Relaxed structures from a DFT study of CH3CH(CH3)NCHCHNC(CH)CH3 adsorbed on Al/Co-terminated CoAl(110)

They can include metastable forms and reference structures, such as a clean host or a free molecule. Learned potentials proposed many of the starting structures, and made any amorphous part.

A slab (Al56C8Co56H13N2), relaxed in rev-vdW-DF2 with the first 56 atoms held:
135
Lattice="13.9062 0 0 -4.6354 11.472 0 0 0 25" pbc="T T F"
Al 0 0 6
Al 6.953 0 6
Co 4.635 0.819 6
Co 11.589 0.819 6
Al 2.318 1.639 6
Al 9.271 1.639 6
Co 0 2.458 6
Co 6.953 2.458 6
Al 4.635 3.278 6
Al 11.589 3.278 6
Co 2.318 4.097 6
Co 9.271 4.097 6
Al 0 4.917 6
Al 6.953 4.917 6
Co -2.318 5.736 6
Co 4.635 5.736 6
Al 2.318 6.555 6
Al 9.271 6.555 6
Co 0 7.375 6
Co 6.953 7.375 6
Al -2.318 8.194 6
Al 4.635 8.194 6
Co 2.318 9.014 6
Co 9.271 9.014 6
Al 0 9.833 6
Al 6.953 9.833 6
Co -2.318 10.653 6
Co 4.635 10.653 6
Al 3.477 0 8.007
Al 10.43 0 8.007
Co 1.159 0.819 8.007
Co 8.112 0.819 8.007
Al 5.794 1.639 8.007
Al 12.747 1.639 8.007
Co 3.477 2.458 8.007
Co 10.43 2.458 8.007
Al 1.159 3.278 8.007
Al 8.112 3.278 8.007
Co -1.159 4.097 8.007
Co 5.794 4.097 8.007
Al 3.477 4.917 8.007
Al 10.43 4.917 8.007
Co 1.159 5.736 8.007
Co 8.112 5.736 8.007
Al -1.159 6.555 8.007
Al 5.794 6.555 8.007
Co 3.477 7.375 8.007
Co 10.43 7.375 8.007
Al 1.159 8.194 8.007
Al 8.112 8.194 8.007
Co -1.159 9.014 8.007
Co 5.794 9.014 8.007
Al -3.477 9.833 8.007
Al 3.477 9.833 8.007
Co 1.159 10.653 8.007
Co 8.112 10.653 8.007
Al 6.958 0.014 10.048
Co 4.643 0.821 10.015
Co 11.604 0.824 9.975
Al 2.309 1.638 10
Al 9.283 1.652 10.005
Co 6.952 2.435 10.027
Co -0.001 2.458 9.992
Al 4.628 3.283 10.005
Al 11.598 3.285 10.01
Co 2.314 4.103 9.993
Co 9.281 4.094 9.992
Al 0.005 4.92 10.017
Al 6.962 4.907 10
Co -2.313 5.739 9.995
Co 4.631 5.744 9.995
Al 2.318 6.552 10.012
Al 9.277 6.555 10.01
Co 0.002 7.379 9.999
Co 6.952 7.376 9.998
Al -2.318 8.193 10.013
Al 4.635 8.187 10.019
Co 2.288 9.012 9.99
Co 9.27 9.012 9.996
Al -0.009 9.837 10.022
Al 6.959 9.818 10.03
Co -2.327 10.646 9.982
Co 4.64 10.647 10.045
Al 9.269 11.468 10.011
Co 1.14 0.822 11.933
Co 3.439 2.462 11.915
Co 10.461 2.48 11.933
Co -1.153 4.102 11.937
Co 5.797 4.092 11.913
Co 1.185 5.741 11.942
Co 8.138 5.729 11.928
Co 10.434 7.37 11.939
Co -1.17 9.01 11.938
Co 8.123 10.647 11.947
Al 10.499 0.007 12.015
Co 8.216 0.845 12.038
Co 3.547 7.37 12.024
Al 3.358 9.773 11.999
Co 1.175 10.692 12.014
Al 3.42 0.002 12.052
Al 12.76 1.648 12.131
Al 1.152 3.282 12.129
Al 8.107 3.294 12.097
Al 3.496 4.908 12.136
Al 10.443 4.922 12.137
Al 5.858 6.486 12.089
Al -1.151 6.552 12.127
Al 1.16 8.184 12.127
Al 8.12 8.178 12.126
Co 5.77 8.935 12.068
Al -3.481 9.826 12.128
Al 5.721 1.699 12.188
C 4.748 7.871 13.497
N 6.077 0.382 13.638
N 3.932 10.107 13.777
C 7.421 0.831 13.877
C 3.962 11.464 14.005
C 4.92 9.191 14.078
H 5.189 7.109 14.178
H 4.21 0.012 14.463
H 7.492 1.741 14.491
H 9.406 0.413 14.618
C 5.231 0.184 14.858
H 0.997 9.524 14.989
H 4.916 2.322 15.152
H 6.363 10.378 15.188
C 5.813 9.43 15.268
H 6.553 8.625 15.361
C 1.02 10.415 15.634
C 5.178 1.429 15.743
H 2.043 10.527 16.029
H 5.206 9.464 16.191
H 6.135 1.613 16.256
H 4.41 1.293 16.517
H 0.343 10.25 16.485

A slab (Al56C8Co56H13N2), relaxed in rev-vdW-DF2 with the first 56 atoms held:
135
Lattice="13.9062 0 0 -4.6354 11.472 0 0 0 25" pbc="T T F"
Al 0 0 6
Al 6.953 0 6
Co 4.635 0.819 6
Co 11.589 0.819 6
Al 2.318 1.639 6
Al 9.271 1.639 6
Co 0 2.458 6
Co 6.953 2.458 6
Al 4.635 3.278 6
Al 11.589 3.278 6
Co 2.318 4.097 6
Co 9.271 4.097 6
Al 0 4.917 6
Al 6.953 4.917 6
Co -2.318 5.736 6
Co 4.635 5.736 6
Al 2.318 6.555 6
Al 9.271 6.555 6
Co 0 7.375 6
Co 6.953 7.375 6
Al -2.318 8.194 6
Al 4.635 8.194 6
Co 2.318 9.014 6
Co 9.271 9.014 6
Al 0 9.833 6
Al 6.953 9.833 6
Co -2.318 10.653 6
Co 4.635 10.653 6
Al 3.477 0 8.007
Al 10.43 0 8.007
Co 1.159 0.819 8.007
Co 8.112 0.819 8.007
Al 5.794 1.639 8.007
Al 12.747 1.639 8.007
Co 3.477 2.458 8.007
Co 10.43 2.458 8.007
Al 1.159 3.278 8.007
Al 8.112 3.278 8.007
Co -1.159 4.097 8.007
Co 5.794 4.097 8.007
Al 3.477 4.917 8.007
Al 10.43 4.917 8.007
Co 1.159 5.736 8.007
Co 8.112 5.736 8.007
Al -1.159 6.555 8.007
Al 5.794 6.555 8.007
Co 3.477 7.375 8.007
Co 10.43 7.375 8.007
Al 1.159 8.194 8.007
Al 8.112 8.194 8.007
Co -1.159 9.014 8.007
Co 5.794 9.014 8.007
Al -3.477 9.833 8.007
Al 3.477 9.833 8.007
Co 1.159 10.653 8.007
Co 8.112 10.653 8.007
Al 6.958 0.014 10.048
Co 4.643 0.821 10.015
Co 11.604 0.824 9.975
Al 2.309 1.638 10
Al 9.283 1.652 10.005
Co 6.952 2.435 10.027
Co -0.001 2.458 9.992
Al 4.628 3.283 10.005
Al 11.598 3.285 10.01
Co 2.314 4.103 9.993
Co 9.281 4.094 9.992
Al 0.005 4.92 10.017
Al 6.962 4.907 10
Co -2.313 5.739 9.995
Co 4.631 5.744 9.995
Al 2.318 6.552 10.012
Al 9.277 6.555 10.01
Co 0.002 7.379 9.998
Co 6.952 7.376 9.998
Al -2.318 8.192 10.013
Al 4.634 8.187 10.019
Co 2.288 9.012 9.99
Co 9.27 9.012 9.996
Al -0.009 9.838 10.022
Al 6.959 9.818 10.03
Co -2.326 10.646 9.982
Co 4.64 10.647 10.045
Al 9.269 11.468 10.011
Co 1.141 0.822 11.934
Co 3.439 2.462 11.915
Co 10.461 2.48 11.933
Co -1.153 4.102 11.937
Co 5.797 4.092 11.913
Co 1.185 5.742 11.942
Co 8.137 5.729 11.928
Co 10.434 7.37 11.939
Co -1.171 9.01 11.938
Co 8.123 10.647 11.947
Al 10.499 0.007 12.015
Co 8.216 0.844 12.037
Co 3.547 7.369 12.024
Al 3.358 9.773 11.999
Co 1.175 10.692 12.015
Al 3.42 0.002 12.052
Al 12.76 1.648 12.131
Al 1.152 3.282 12.128
Al 8.108 3.294 12.097
Al 3.496 4.907 12.136
Al 10.443 4.922 12.137
Al 5.858 6.486 12.089
Al -1.151 6.552 12.127
Al 1.16 8.184 12.127
Al 8.119 8.178 12.126
Co 5.77 8.935 12.069
Al -3.481 9.826 12.128
Al 5.723 1.699 12.187
C 4.747 7.869 13.498
N 6.079 0.382 13.638
N 3.934 10.105 13.776
C 7.423 0.83 13.877
C 3.964 11.462 14.003
C 4.921 9.189 14.079
H 5.19 7.105 14.176
H 4.205 0.04 14.46
H 7.496 1.74 14.491
H 9.409 0.411 14.616
C 5.229 0.191 14.856
H 0.949 9.523 14.974
H 4.96 2.333 15.168
H 6.35 10.381 15.202
C 5.811 9.425 15.271
H 6.561 8.629 15.356
C 0.996 10.409 15.624
C 5.199 1.431 15.752
H 2.024 10.498 16.011
H 5.204 9.442 16.194
H 6.155 1.587 16.273
H 4.422 1.305 16.521
H 0.322 10.254 16.479

A slab (Al56C8Co56H13N2), relaxed in rev-vdW-DF2 with the first 56 atoms held:
135
Lattice="13.9062 0 0 -4.6354 11.472 0 0 0 25" pbc="T T F"
Al 0 0 6
Al 6.953 0 6
Co 4.635 0.819 6
Co 11.589 0.819 6
Al 2.318 1.639 6
Al 9.271 1.639 6
Co 0 2.458 6
Co 6.953 2.458 6
Al 4.635 3.278 6
Al 11.589 3.278 6
Co 2.318 4.097 6
Co 9.271 4.097 6
Al 0 4.917 6
Al 6.953 4.917 6
Co -2.318 5.736 6
Co 4.635 5.736 6
Al 2.318 6.555 6
Al 9.271 6.555 6
Co 0 7.375 6
Co 6.953 7.375 6
Al -2.318 8.194 6
Al 4.635 8.194 6
Co 2.318 9.014 6
Co 9.271 9.014 6
Al 0 9.833 6
Al 6.953 9.833 6
Co -2.318 10.653 6
Co 4.635 10.653 6
Al 3.477 0 8.007
Al 10.43 0 8.007
Co 1.159 0.819 8.007
Co 8.112 0.819 8.007
Al 5.794 1.639 8.007
Al 12.747 1.639 8.007
Co 3.477 2.458 8.007
Co 10.43 2.458 8.007
Al 1.159 3.278 8.007
Al 8.112 3.278 8.007
Co -1.159 4.097 8.007
Co 5.794 4.097 8.007
Al 3.477 4.917 8.007
Al 10.43 4.917 8.007
Co 1.159 5.736 8.007
Co 8.112 5.736 8.007
Al -1.159 6.555 8.007
Al 5.794 6.555 8.007
Co 3.477 7.375 8.007
Co 10.43 7.375 8.007
Al 1.159 8.194 8.007
Al 8.112 8.194 8.007
Co -1.159 9.014 8.007
Co 5.794 9.014 8.007
Al -3.477 9.833 8.007
Al 3.477 9.833 8.007
Co 1.159 10.653 8.007
Co 8.112 10.653 8.007
Al 0.018 0.009 10.002
Co 4.63 0.822 10.002
Co 11.607 0.819 9.986
Al 2.328 1.644 10.023
Al 9.287 1.628 10.003
Co 0.007 2.457 9.983
Co 6.95 2.464 10.006
Al 4.635 3.288 10.021
Al 11.594 3.276 10.003
Co 2.332 4.095 10.027
Co 9.262 4.117 10.01
Al -0.013 4.913 9.991
Co 11.58 5.735 9.994
Al 2.295 6.553 9.988
Al 9.269 6.555 10.008
Co 6.941 7.346 10.043
Co -0.015 7.374 9.986
Al -2.315 8.194 10.006
Al 4.632 8.19 10.022
Co 2.309 9.01 9.986
Co 9.282 9.016 9.982
Al -0.005 9.826 10.006
Al 6.968 9.837 9.998
Co 4.66 10.629 10.012
Co -2.316 10.653 9.99
Al 2.328 11.456 10.006
Al 6.948 4.924 10.058
Co 4.638 5.731 10.066
Co 1.177 0.822 11.936
Co 8.161 0.767 11.93
Co 10.481 2.441 11.924
Co -1.16 4.098 11.93
Co 1.083 5.734 11.906
Co 3.387 7.387 11.896
Co 10.444 7.375 11.922
Co -1.169 9.004 11.937
Co 5.83 9.061 11.942
Co 1.157 10.599 11.932
Co 8.155 10.689 11.916
Co 3.565 2.412 12.016
Al 8.13 8.252 12
Al 10.467 0.021 12.109
Al 5.88 1.501 12.076
Al 12.775 1.649 12.136
Al 8.218 3.182 12.065
Al 1.131 3.279 12.075
Co 5.896 3.911 12.064
Al 10.464 4.886 12.115
Co 8.168 5.715 12.076
Al -1.181 6.553 12.142
Al 1.115 8.173 12.136
Al -3.459 9.839 12.129
Al 3.469 9.813 12.107
Al -1.144 11.437 12.117
Al 3.33 5.01 12.171
Al 5.591 6.617 12.284
C 4.251 3.746 13.413
N 6.684 7.826 13.514
N 6.104 5.191 13.626
C 7.797 6.867 13.726
H 3.759 2.82 13.859
C 7.446 5.485 13.944
C 5.478 4.033 14.072
H 8.636 7.238 14.333
H 5.429 9.194 14.435
H 7.768 10.059 14.631
H 7.97 4.878 14.686
C 6.236 8.52 14.773
H 7.079 2.991 15.126
C 6.02 3.261 15.243
H 4.795 6.98 15.328
H 5.452 2.329 15.367
C 7.339 9.376 15.385
C 5.632 7.537 15.776
H 8.155 8.767 15.807
H 6.383 6.819 16.139
H 5.917 3.856 16.166
H 6.927 9.986 16.202
H 5.249 8.091 16.646

A slab (Al56C8Co56H13N2), relaxed in rev-vdW-DF2 with the first 56 atoms held:
135
Lattice="13.9062 0 0 -4.6354 11.472 0 0 0 25" pbc="T T F"
Al 0 0 6
Al 6.953 0 6
Co 4.635 0.819 6
Co 11.589 0.819 6
Al 2.318 1.639 6
Al 9.271 1.639 6
Co 0 2.458 6
Co 6.953 2.458 6
Al 4.635 3.278 6
Al 11.589 3.278 6
Co 2.318 4.097 6
Co 9.271 4.097 6
Al 0 4.917 6
Al 6.953 4.917 6
Co -2.318 5.736 6
Co 4.635 5.736 6
Al 2.318 6.555 6
Al 9.271 6.555 6
Co 0 7.375 6
Co 6.953 7.375 6
Al -2.318 8.194 6
Al 4.635 8.194 6
Co 2.318 9.014 6
Co 9.271 9.014 6
Al 0 9.833 6
Al 6.953 9.833 6
Co -2.318 10.653 6
Co 4.635 10.653 6
Al 3.477 0 8.007
Al 10.43 0 8.007
Co 1.159 0.819 8.007
Co 8.112 0.819 8.007
Al 5.794 1.639 8.007
Al 12.747 1.639 8.007
Co 3.477 2.458 8.007
Co 10.43 2.458 8.007
Al 1.159 3.278 8.007
Al 8.112 3.278 8.007
Co -1.159 4.097 8.007
Co 5.794 4.097 8.007
Al 3.477 4.917 8.007
Al 10.43 4.917 8.007
Co 1.159 5.736 8.007
Co 8.112 5.736 8.007
Al -1.159 6.555 8.007
Al 5.794 6.555 8.007
Co 3.477 7.375 8.007
Co 10.43 7.375 8.007
Al 1.159 8.194 8.007
Al 8.112 8.194 8.007
Co -1.159 9.014 8.007
Co 5.794 9.014 8.007
Al -3.477 9.833 8.007
Al 3.477 9.833 8.007
Co 1.159 10.653 8.007
Co 8.112 10.653 8.007
Al 0.017 0.003 10.037
Al 6.968 0.006 10.006
Co 4.638 0.825 9.99
Co 11.6 0.801 10.002
Al 2.314 1.645 10.032
Al 9.274 1.632 10.004
Co 0.016 2.448 10.016
Co 6.954 2.456 9.988
Al 4.638 3.287 10.002
Al 11.587 3.275 10.016
Co 2.316 4.102 9.994
Co 9.265 4.089 9.994
Al -0.003 4.927 10.008
Al 6.943 4.906 10.011
Co 4.634 5.738 9.99
Co 11.571 5.745 10.009
Al 9.261 6.542 10.008
Al 2.317 6.557 10.017
Co -0.009 7.4 10.018
Co 6.948 7.368 9.986
Al -2.317 8.171 10.04
Al 4.632 8.192 9.997
Co 2.322 9.019 9.99
Co 9.273 9.01 10.008
Al 0.009 9.843 10.001
Al 6.954 9.836 10.022
Co 4.639 10.648 9.991
Co -2.324 10.652 10.026
Co 8.131 0.825 11.935
Co 10.401 2.432 11.937
Co 3.504 2.507 11.923
Co -1.142 4.128 11.933
Co 5.775 4.091 11.94
Co 1.142 5.743 11.939
Co 8.095 5.682 11.923
Co 3.498 7.385 11.932
Co 5.759 8.987 11.919
Co 1.209 10.655 11.914
Al 3.525 0.062 12.041
Co 10.344 7.267 12.02
Al 8.031 8.169 12.039
Co -1.067 9.029 11.953
Al -3.344 9.669 12.038
Co 8.122 10.714 11.973
Co 1.106 0.877 12.092
Al 5.818 1.653 12.111
Al 12.702 1.717 12.089
Al 1.164 3.312 12.13
Al 8.095 3.263 12.142
Al 10.44 4.844 12.111
Al 3.465 4.944 12.136
Al 5.783 6.532 12.13
Al -1.182 6.568 12.132
Al 1.215 8.178 12.106
Al 3.489 9.841 12.133
Al 5.798 11.455 12.128
N 9.319 10.138 13.411
N -1.786 10.436 13.539
C 9.391 7.774 13.685
C 1.954 0.118 13.781
C -4.111 11.408 13.86
C 9.023 9.002 14.217
H 9.119 6.935 14.342
H 0.822 10.881 14.325
H 2.385 0.891 14.432
H -0.675 8.94 14.456
H -0.071 0.496 14.591
C -1.081 9.919 14.765
C 0.092 10.81 15.158
H 7.295 9.661 15.285
H 4.407 0.361 15.413
C 8.29 9.231 15.499
H -2.817 8.956 15.643
C -2.035 9.672 15.929
H 0.621 10.39 16.026
H 8.156 8.293 16.052
H 8.825 9.949 16.14
H -2.508 10.604 16.274
H -1.476 9.248 16.776
